Relaxed structures from a DFT study of the reaction Cu(acac)2 → Cu(acac)* + acac* (dissociative adsorption) on bare Mo(110)

They can include metastable forms and reference structures, such as a clean host or a free molecule. Learned potentials proposed many of the starting structures, and made any amorphous part.

A slab (C10CuH14Mo64O4), relaxed in r2SCAN+rVV10 with the first 32 atoms held:
93
Lattice="10.8912 0 0 -3.6304 10.2683 0 0 0 25" pbc="T T F"
Mo 0.908 1.284 6
Mo 3.63 1.284 6
Mo 6.353 1.284 6
Mo 9.076 1.284 6
Mo 0 3.851 6
Mo 2.723 3.851 6
Mo 5.446 3.851 6
Mo 8.168 3.851 6
Mo -0.908 6.418 6
Mo 1.815 6.418 6
Mo 4.538 6.418 6
Mo 7.261 6.418 6
Mo -1.815 8.985 6
Mo 0.908 8.985 6
Mo 3.63 8.985 6
Mo 6.353 8.985 6
Mo 0 0 8.223
Mo 2.723 0 8.223
Mo 5.446 0 8.223
Mo 8.168 0 8.223
Mo -0.908 2.567 8.223
Mo 1.815 2.567 8.223
Mo 4.538 2.567 8.223
Mo 7.261 2.567 8.223
Mo -1.815 5.134 8.223
Mo 0.908 5.134 8.223
Mo 3.63 5.134 8.223
Mo 6.353 5.134 8.223
Mo -2.723 7.701 8.223
Mo 0 7.701 8.223
Mo 2.723 7.701 8.223
Mo 5.446 7.701 8.223
Mo 3.629 1.242 10.438
Mo 2.733 3.837 10.435
Mo 0 3.85 10.45
Mo 8.158 3.865 10.435
Mo 7.262 6.458 10.438
Mo 0.916 8.964 10.447
Mo 6.345 9.006 10.448
Mo 0.901 1.283 10.456
Mo 6.348 1.285 10.462
Mo 9.043 1.299 10.457
Mo 5.445 3.85 10.455
Mo -0.901 6.419 10.455
Mo 1.848 6.402 10.455
Mo 4.544 6.416 10.462
Mo -1.817 8.984 10.456
Mo 3.63 8.985 10.491
Mo 10.86 0.041 12.543
Mo 0.03 7.66 12.541
Mo 4.412 2.506 12.591
Mo -0.913 2.585 12.574
Mo 1.771 2.57 12.56
Mo -1.771 5.13 12.559
Mo 0.912 5.113 12.572
Mo 6.48 5.193 12.595
Mo -2.714 7.74 12.597
Mo -0.916 10.228 12.598
Mo 8.161 0.033 12.671
Mo 7.254 2.579 12.694
Mo 3.635 5.122 12.692
Mo 2.728 7.667 12.671
Mo 5.454 7.719 12.698
Mo 1.807 10.249 12.698
Cu 5.44 3.85 14.53
H 2.027 7.896 14.582
H 5.22 10.062 14.588
H 2.257 0.258 14.682
C 4.362 0.975 14.747
C 6.944 1.056 14.657
O 4.139 2.311 14.664
O 7.071 2.422 14.724
O 3.81 5.274 14.725
O 6.743 5.386 14.669
C 3.937 6.64 14.658
H -2.268 7.428 14.695
C 6.519 6.721 14.752
C 5.656 0.41 14.911
C 5.224 7.286 14.911
C 3.187 0.231 15.317
C 8.142 0.368 15.269
C 2.74 7.331 15.267
C 7.692 7.465 15.326
H 5.186 8.206 15.478
H 7.46 8.505 15.55
H 2.064 9.759 15.477
H -0.21 9.461 15.551
H 8.778 1.127 15.723
H 2.106 6.574 15.728
H 3.044 8.07 16.01
H 4.208 9.904 16.02
H 2.846 0.753 16.218
H 8.023 6.949 16.234

A slab (C10CuH14Mo64O4), relaxed in r2SCAN+rVV10 with the first 32 atoms held:
93
Lattice="10.8912 0 0 -3.6304 10.2683 0 0 0 25" pbc="T T F"
Mo 0.908 1.284 6
Mo 3.63 1.284 6
Mo 6.353 1.284 6
Mo 9.076 1.284 6
Mo 0 3.851 6
Mo 2.723 3.851 6
Mo 5.446 3.851 6
Mo 8.168 3.851 6
Mo -0.908 6.418 6
Mo 1.815 6.418 6
Mo 4.538 6.418 6
Mo 7.261 6.418 6
Mo -1.815 8.985 6
Mo 0.908 8.985 6
Mo 3.63 8.985 6
Mo 6.353 8.985 6
Mo 0 0 8.223
Mo 2.723 0 8.223
Mo 5.446 0 8.223
Mo 8.168 0 8.223
Mo -0.908 2.567 8.223
Mo 1.815 2.567 8.223
Mo 4.538 2.567 8.223
Mo 7.261 2.567 8.223
Mo -1.815 5.134 8.223
Mo 0.908 5.134 8.223
Mo 3.63 5.134 8.223
Mo 6.353 5.134 8.223
Mo -2.723 7.701 8.223
Mo 0 7.701 8.223
Mo 2.723 7.701 8.223
Mo 5.446 7.701 8.223
Mo 0.91 1.271 10.445
Mo 6.384 1.309 10.424
Mo 9.083 1.286 10.441
Mo 0.002 3.832 10.447
Mo -0.934 6.399 10.419
Mo 1.799 6.41 10.445
Mo 7.251 6.441 10.421
Mo 3.62 8.982 10.445
Mo 6.356 8.989 10.445
Mo 3.62 1.264 10.461
Mo 2.728 3.83 10.477
Mo 5.423 3.858 10.499
Mo 8.16 3.884 10.453
Mo 4.516 6.449 10.455
Mo -1.802 8.977 10.479
Mo 0.921 8.97 10.466
Mo 8.104 7.712 12.548
Mo 0.033 0.023 12.585
Mo 2.74 0.011 12.639
Mo 5.46 0.028 12.575
Mo 8.183 0.001 12.564
Mo 4.608 2.524 12.639
Mo 7.293 2.548 12.622
Mo -0.891 2.56 12.588
Mo 0.817 5.131 12.563
Mo 9.05 5.114 12.557
Mo 5.425 7.744 12.565
Mo 1.844 2.583 12.659
Mo 6.35 5.184 12.671
Mo 3.541 5.273 12.734
Mo -0.039 7.556 12.669
Mo 2.692 7.692 12.812
O 3.311 3.308 14.064
O 0.633 9.826 14.245
O 6.006 2.89 14.288
H -1.016 7.389 14.463
C 0.97 8.481 14.499
Cu 7.024 0.962 14.581
C 6.158 4.247 14.671
C 3.531 4.503 14.766
C 4.902 4.981 14.777
C 2.303 8.14 15.059
C -0.182 7.76 15.162
H 2.357 7.081 15.295
H 4.996 5.898 15.35
H 8.113 3.985 15.522
H 1.56 4.587 15.604
H 0.143 6.882 15.715
C 7.146 4.417 15.795
H -0.72 8.464 15.803
C 2.604 4.642 15.932
C 3.137 8.929 15.89
H 7.293 5.478 16.007
H 5.196 8.427 15.956
O 3.006 10.177 16.091
H 2.763 5.575 16.469
H 2.783 3.82 16.635
C 4.303 8.276 16.578
H 6.784 3.922 16.705
H 4.168 7.208 16.738
H 4.48 8.776 17.529

A slab (C10CuH14Mo64O4), relaxed in r2SCAN+rVV10 with the first 32 atoms held:
93
Lattice="10.8912 0 0 -3.6304 10.2683 0 0 0 25" pbc="T T F"
Mo 0.908 1.284 6
Mo 3.63 1.284 6
Mo 6.353 1.284 6
Mo 9.076 1.284 6
Mo 0 3.851 6
Mo 2.723 3.851 6
Mo 5.446 3.851 6
Mo 8.168 3.851 6
Mo -0.908 6.418 6
Mo 1.815 6.418 6
Mo 4.538 6.418 6
Mo 7.261 6.418 6
Mo -1.815 8.985 6
Mo 0.908 8.985 6
Mo 3.63 8.985 6
Mo 6.353 8.985 6
Mo 0 0 8.223
Mo 2.723 0 8.223
Mo 5.446 0 8.223
Mo 8.168 0 8.223
Mo -0.908 2.567 8.223
Mo 1.815 2.567 8.223
Mo 4.538 2.567 8.223
Mo 7.261 2.567 8.223
Mo -1.815 5.134 8.223
Mo 0.908 5.134 8.223
Mo 3.63 5.134 8.223
Mo 6.353 5.134 8.223
Mo -2.723 7.701 8.223
Mo 0 7.701 8.223
Mo 2.723 7.701 8.223
Mo 5.446 7.701 8.223
Mo 6.354 1.287 10.434
Mo 5.453 3.85 10.445
Mo 2.736 3.873 10.43
Mo -0.884 6.404 10.45
Mo 7.259 6.404 10.447
Mo -1.824 8.966 10.439
Mo 3.627 8.996 10.438
Mo 6.33 8.969 10.431
Mo 0.92 1.26 10.49
Mo 3.622 1.296 10.471
Mo 9.088 1.281 10.47
Mo 0.018 3.821 10.462
Mo 8.189 3.841 10.451
Mo 1.802 6.423 10.461
Mo 4.53 6.45 10.453
Mo 0.897 8.996 10.475
Mo 8.182 7.645 12.524
Mo 5.442 0.017 12.59
Mo 8.093 0.038 12.555
Mo 4.587 2.535 12.599
Mo 7.276 2.558 12.59
Mo 1.874 2.662 12.632
Mo -1.786 5.09 12.569
Mo 6.411 5.091 12.566
Mo 3.722 5.17 12.576
Mo 5.43 7.709 12.586
Mo 7.193 10.124 12.609
Mo -0.871 2.552 12.66
Mo 0.899 5.162 12.673
Mo -0.029 7.728 12.676
Mo 2.711 7.744 12.72
Mo -0.921 10.229 12.761
O 0.582 2.053 14.236
O 3.334 2.561 14.342
C 1.005 0.727 14.47
H 6.326 9.885 14.491
O 3.995 5.398 14.642
H 5.983 7.427 14.614
H -0.758 7.885 14.592
C 1.255 6.842 14.651
C 3.85 6.761 14.678
C 3.504 1.247 14.783
Cu 2.347 4.177 14.788
O 0.984 5.476 14.757
C 2.58 7.387 14.924
C 2.345 0.456 14.956
C 7.183 10.207 15.163
C 5.056 7.444 15.261
C 0.118 7.613 15.266
H 5.507 1.68 15.439
H 2.607 8.319 15.476
H 4.847 8.47 15.556
H 7.565 9.305 15.636
H -1.187 9.875 15.62
H 0.458 8.541 15.717
C 4.634 1.118 15.771
H 4.934 0.079 15.909
H 10.313 0.59 15.886
H -0.362 6.974 16.012
H 5.399 6.865 16.125
H 4.31 1.512 16.743

A slab (C10CuH14Mo64O4), relaxed in r2SCAN+rVV10 with the first 32 atoms held:
93
Lattice="10.8912 0 0 -3.6304 10.2683 0 0 0 25" pbc="T T F"
Mo 0.908 1.284 6
Mo 3.63 1.284 6
Mo 6.353 1.284 6
Mo 9.076 1.284 6
Mo 0 3.851 6
Mo 2.723 3.851 6
Mo 5.446 3.851 6
Mo 8.168 3.851 6
Mo -0.908 6.418 6
Mo 1.815 6.418 6
Mo 4.538 6.418 6
Mo 7.261 6.418 6
Mo -1.815 8.985 6
Mo 0.908 8.985 6
Mo 3.63 8.985 6
Mo 6.353 8.985 6
Mo 0 0 8.223
Mo 2.723 0 8.223
Mo 5.446 0 8.223
Mo 8.168 0 8.223
Mo -0.908 2.567 8.223
Mo 1.815 2.567 8.223
Mo 4.538 2.567 8.223
Mo 7.261 2.567 8.223
Mo -1.815 5.134 8.223
Mo 0.908 5.134 8.223
Mo 3.63 5.134 8.223
Mo 6.353 5.134 8.223
Mo -2.723 7.701 8.223
Mo 0 7.701 8.223
Mo 2.723 7.701 8.223
Mo 5.446 7.701 8.223
Mo 2.727 3.832 10.438
Mo -0.008 3.864 10.436
Mo 1.824 6.409 10.442
Mo 4.538 6.413 10.434
Mo 7.288 6.419 10.436
Mo -1.82 8.977 10.435
Mo 0.888 8.964 10.443
Mo 6.355 8.989 10.432
Mo 0.899 1.281 10.473
Mo 3.645 1.285 10.465
Mo 6.339 1.296 10.487
Mo 9.062 1.29 10.481
Mo 5.471 3.845 10.457
Mo 8.201 3.843 10.451
Mo -0.898 6.422 10.452
Mo 3.637 8.989 10.452
Mo 6.388 5.144 12.54
Mo 0.004 7.676 12.545
Mo 1.749 2.599 12.566
Mo 0.966 5.101 12.556
Mo 3.628 5.119 12.595
Mo -2.72 7.724 12.553
Mo 2.735 7.667 12.588
Mo 5.44 7.68 12.575
Mo 1.867 10.11 12.638
Mo 4.61 10.185 12.581
Mo 7.264 10.234 12.573
Mo 9.927 2.541 12.736
Mo 4.494 2.613 12.736
Mo 7.242 2.588 12.732
Mo 9.074 5.128 12.684
Mo -0.881 10.243 12.721
O 3.023 1.814 14.102
O 5.792 1.864 14.213
O 8.658 2.574 14.45
Cu 5.097 4.457 14.595
C 5.697 0.566 14.721
C 9.424 3.693 14.707
C 3.075 0.584 14.78
C 4.394 0.016 14.905
C 8.822 5.003 14.965
H 7.803 0.364 15.159
H 0.273 2.507 15.239
H -1.315 5.756 15.195
H 0.773 9.343 15.446
H 1.058 0.571 15.529
C 7.56 5.306 15.541
C 6.827 0.181 15.628
C -0.283 3.375 15.601
H 8.057 7.424 15.599
H 0.406 4.221 15.652
O 6.636 4.459 15.741
H 6.325 7.041 15.773
C 2.077 0.407 15.884
H 3.134 9.393 15.889
C 7.338 6.717 16.021
H -1.493 9.653 16.261
H 6.802 0.789 16.541
H -0.652 3.149 16.611
H 2.283 1.096 16.713
H 7.432 6.723 17.112

A slab (C10CuH14Mo64O4), relaxed in r2SCAN+rVV10 with the first 32 atoms held:
93
Lattice="10.8912 0 0 -3.6304 10.2683 0 0 0 25" pbc="T T F"
Mo 0.908 1.284 6
Mo 3.63 1.284 6
Mo 6.353 1.284 6
Mo 9.076 1.284 6
Mo 0 3.851 6
Mo 2.723 3.851 6
Mo 5.446 3.851 6
Mo 8.168 3.851 6
Mo -0.908 6.418 6
Mo 1.815 6.418 6
Mo 4.538 6.418 6
Mo 7.261 6.418 6
Mo -1.815 8.985 6
Mo 0.908 8.985 6
Mo 3.63 8.985 6
Mo 6.353 8.985 6
Mo 0 0 8.223
Mo 2.723 0 8.223
Mo 5.446 0 8.223
Mo 8.168 0 8.223
Mo -0.908 2.567 8.223
Mo 1.815 2.567 8.223
Mo 4.538 2.567 8.223
Mo 7.261 2.567 8.223
Mo -1.815 5.134 8.223
Mo 0.908 5.134 8.223
Mo 3.63 5.134 8.223
Mo 6.353 5.134 8.223
Mo -2.723 7.701 8.223
Mo 0 7.701 8.223
Mo 2.723 7.701 8.223
Mo 5.446 7.701 8.223
Mo 0.912 1.286 10.434
Mo 0.011 3.846 10.443
Mo 2.739 3.854 10.437
Mo 8.182 3.872 10.445
Mo 1.8 6.421 10.437
Mo 7.268 6.424 10.436
Mo -1.806 8.96 10.437
Mo 6.352 8.981 10.43
Mo 3.642 1.263 10.456
Mo 6.336 1.291 10.481
Mo 9.073 1.278 10.456
Mo 5.451 3.834 10.467
Mo -0.909 6.406 10.452
Mo 4.538 6.426 10.472
Mo 0.927 8.958 10.452
Mo 3.622 8.994 10.478
Mo -1.791 5.134 12.548
Mo -0.901 10.239 12.541
Mo 0.024 0.013 12.58
Mo -0.871 2.566 12.594
Mo 1.825 2.578 12.596
Mo 0.955 5.092 12.557
Mo 3.579 5.184 12.565
Mo 5.481 7.708 12.573
Mo 8.152 7.695 12.553
Mo 4.651 10.222 12.57
Mo 5.421 0.002 12.722
Mo 4.478 2.612 12.733
Mo 7.418 2.565 12.66
Mo 6.393 5.123 12.716
Mo 0.007 7.708 12.687
Mo 2.73 7.767 12.735
O 5.714 1.658 14.139
O 4.74 4.258 14.112
O 2.289 8.961 14.446
Cu 2.942 1.421 14.593
C 6.853 2.191 14.746
C 1.485 7.868 14.706
C 5.914 4.64 14.782
C 6.904 3.605 14.922
C 0.051 8.008 14.968
H 7.72 0.274 15.205
H 3.176 6.611 15.236
H -0.414 7.05 15.2
H 7.782 3.926 15.475
H 5.25 6.558 15.5
C -0.642 9.102 15.548
C 2.176 6.857 15.602
H -2.479 7.94 15.627
C 7.56 1.253 15.674
H 1.601 5.93 15.659
O -0.14 10.253 15.742
H -2.685 9.702 15.785
C 5.743 5.657 15.87
H 8.53 1.661 15.958
C -2.045 8.854 16.038
H 6.725 5.947 16.247
H 6.956 1.08 16.573
H 2.275 7.283 16.609
H 5.159 5.245 16.702
H -2.014 8.775 17.13

A slab (C10CuH14Mo64O4), relaxed in r2SCAN+rVV10 with the first 32 atoms held:
93
Lattice="10.8912 0 0 -3.6304 10.2683 0 0 0 25" pbc="T T F"
Mo 0.908 1.284 6
Mo 3.63 1.284 6
Mo 6.353 1.284 6
Mo 9.076 1.284 6
Mo 0 3.851 6
Mo 2.723 3.851 6
Mo 5.446 3.851 6
Mo 8.168 3.851 6
Mo -0.908 6.418 6
Mo 1.815 6.418 6
Mo 4.538 6.418 6
Mo 7.261 6.418 6
Mo -1.815 8.985 6
Mo 0.908 8.985 6
Mo 3.63 8.985 6
Mo 6.353 8.985 6
Mo 0 0 8.223
Mo 2.723 0 8.223
Mo 5.446 0 8.223
Mo 8.168 0 8.223
Mo -0.908 2.567 8.223
Mo 1.815 2.567 8.223
Mo 4.538 2.567 8.223
Mo 7.261 2.567 8.223
Mo -1.815 5.134 8.223
Mo 0.908 5.134 8.223
Mo 3.63 5.134 8.223
Mo 6.353 5.134 8.223
Mo -2.723 7.701 8.223
Mo 0 7.701 8.223
Mo 2.723 7.701 8.223
Mo 5.446 7.701 8.223
Mo 0.901 1.272 10.44
Mo 6.346 1.309 10.437
Mo 9.065 1.286 10.445
Mo 5.442 3.867 10.435
Mo -0.905 6.384 10.429
Mo 1.817 6.435 10.444
Mo 4.54 6.435 10.432
Mo -1.81 8.951 10.426
Mo 6.337 8.979 10.436
Mo 3.625 1.297 10.476
Mo 0.025 3.829 10.504
Mo 8.171 3.844 10.451
Mo 2.7 3.868 10.503
Mo 7.259 6.415 10.454
Mo 0.898 8.997 10.478
Mo 3.617 9.003 10.462
Mo 8.13 7.667 12.547
Mo 7.233 10.205 12.525
Mo 8.177 0.031 12.568
Mo 4.581 2.644 12.603
Mo 7.248 2.6 12.563
Mo 6.369 5.135 12.564
Mo 9.047 5.102 12.572
Mo 3.626 5.175 12.623
Mo 5.422 7.697 12.564
Mo 2.784 7.788 12.6
Mo -1.013 10.231 12.639
Mo 5.459 0.051 12.657
Mo -0.904 2.573 12.65
Mo 0.013 7.59 12.686
Mo 1.826 2.338 12.771
Mo 0.859 5.229 12.79
O 3.105 3.463 14.125
O -0.651 8.878 14.245
O 0.376 2.515 14.363
Cu 3.77 1.158 14.544
C 2.553 4.686 14.595
C 1.831 8.936 14.556
H 2.635 8.15 14.66
C 0.115 3.783 14.792
C 0.491 8.272 14.751
C 1.155 4.719 14.967
H 4.491 5.493 15.188
H 4.35 9.55 15.331
H 9.004 3.238 15.379
C 2.237 10.037 15.414
C 3.488 5.337 15.597
H 0.892 5.567 15.582
C -1.079 3.891 15.709
H -1.462 4.912 15.75
O 5.017 0.596 15.884
H 3.1 6.303 15.917
C 3.644 10.139 15.925
H 7.594 0.911 15.958
H -0.658 7.077 16.133
C 0.207 7.743 16.131
H 3.576 4.677 16.469
H 1.069 7.229 16.56
H -0.776 3.59 16.72
H -0.02 8.593 16.786
H 3.658 9.755 16.952

A slab (C10CuH14Mo64O4), relaxed in r2SCAN+rVV10 with the first 32 atoms held:
93
Lattice="10.8912 0 0 -3.6304 10.2683 0 0 0 25" pbc="T T F"
Mo 0.908 1.284 6
Mo 3.63 1.284 6
Mo 6.353 1.284 6
Mo 9.076 1.284 6
Mo 0 3.851 6
Mo 2.723 3.851 6
Mo 5.446 3.851 6
Mo 8.168 3.851 6
Mo -0.908 6.418 6
Mo 1.815 6.418 6
Mo 4.538 6.418 6
Mo 7.261 6.418 6
Mo -1.815 8.985 6
Mo 0.908 8.985 6
Mo 3.63 8.985 6
Mo 6.353 8.985 6
Mo 0 0 8.223
Mo 2.723 0 8.223
Mo 5.446 0 8.223
Mo 8.168 0 8.223
Mo -0.908 2.567 8.223
Mo 1.815 2.567 8.223
Mo 4.538 2.567 8.223
Mo 7.261 2.567 8.223
Mo -1.815 5.134 8.223
Mo 0.908 5.134 8.223
Mo 3.63 5.134 8.223
Mo 6.353 5.134 8.223
Mo -2.723 7.701 8.223
Mo 0 7.701 8.223
Mo 2.723 7.701 8.223
Mo 5.446 7.701 8.223
Mo 0.9 1.278 10.429
Mo 3.619 1.27 10.44
Mo 0.004 3.817 10.441
Mo 5.452 3.838 10.442
Mo 8.172 3.864 10.44
Mo 7.276 6.439 10.402
Mo -1.804 8.99 10.439
Mo 6.367 1.276 10.462
Mo 9.04 1.294 10.476
Mo 2.706 3.871 10.462
Mo -0.892 6.423 10.455
Mo 1.831 6.428 10.469
Mo 4.532 6.416 10.472
Mo 0.908 8.978 10.453
Mo 3.608 8.999 10.477
Mo 6.346 8.991 10.455
Mo 4.493 2.556 12.507
Mo -3.608 10.258 12.535
Mo 9.976 2.54 12.574
Mo 0.757 5.135 12.645
Mo 6.355 5.186 12.578
Mo 9.026 5.186 12.565
Mo 2.702 7.642 12.64
Mo -2.715 7.685 12.579
Mo -0.023 7.737 12.601
Mo 5.489 7.697 12.552
Mo -0.918 10.262 12.562
Mo 5.443 0.019 12.741
Mo 1.882 2.555 12.711
Mo 7.282 2.623 12.733
Mo 3.717 5.144 12.683
Mo 4.493 10.25 12.659
O 2.866 6.154 14.37
Cu 5.524 3.758 14.502
H 5.258 9.955 14.52
C 6.954 0.907 14.63
H 10.174 1.949 14.598
O 7.269 2.247 14.719
O 1.874 2.89 14.692
C 0.751 3.607 14.732
C 1.544 6.157 14.711
C 0.691 5.021 14.913
C 5.571 0.517 14.975
C 8.034 0.025 15.211
C -0.452 2.842 15.231
H -0.257 5.343 15.336
H 1.852 9.755 15.291
H 9.551 3.448 15.392
H 0.172 7.696 15.441
H 1.903 8.103 15.493
C 4.602 1.338 15.633
C 1.179 7.307 15.626
H 4.006 9.374 15.637
O 4.635 2.593 15.753
H -0.31 9.887 15.941
H 8.582 0.591 15.968
H 2.544 1.217 16.136
H -0.171 2.347 16.169
C 3.452 0.639 16.303
H 1.227 6.974 16.668
H 3.644 0.612 17.38
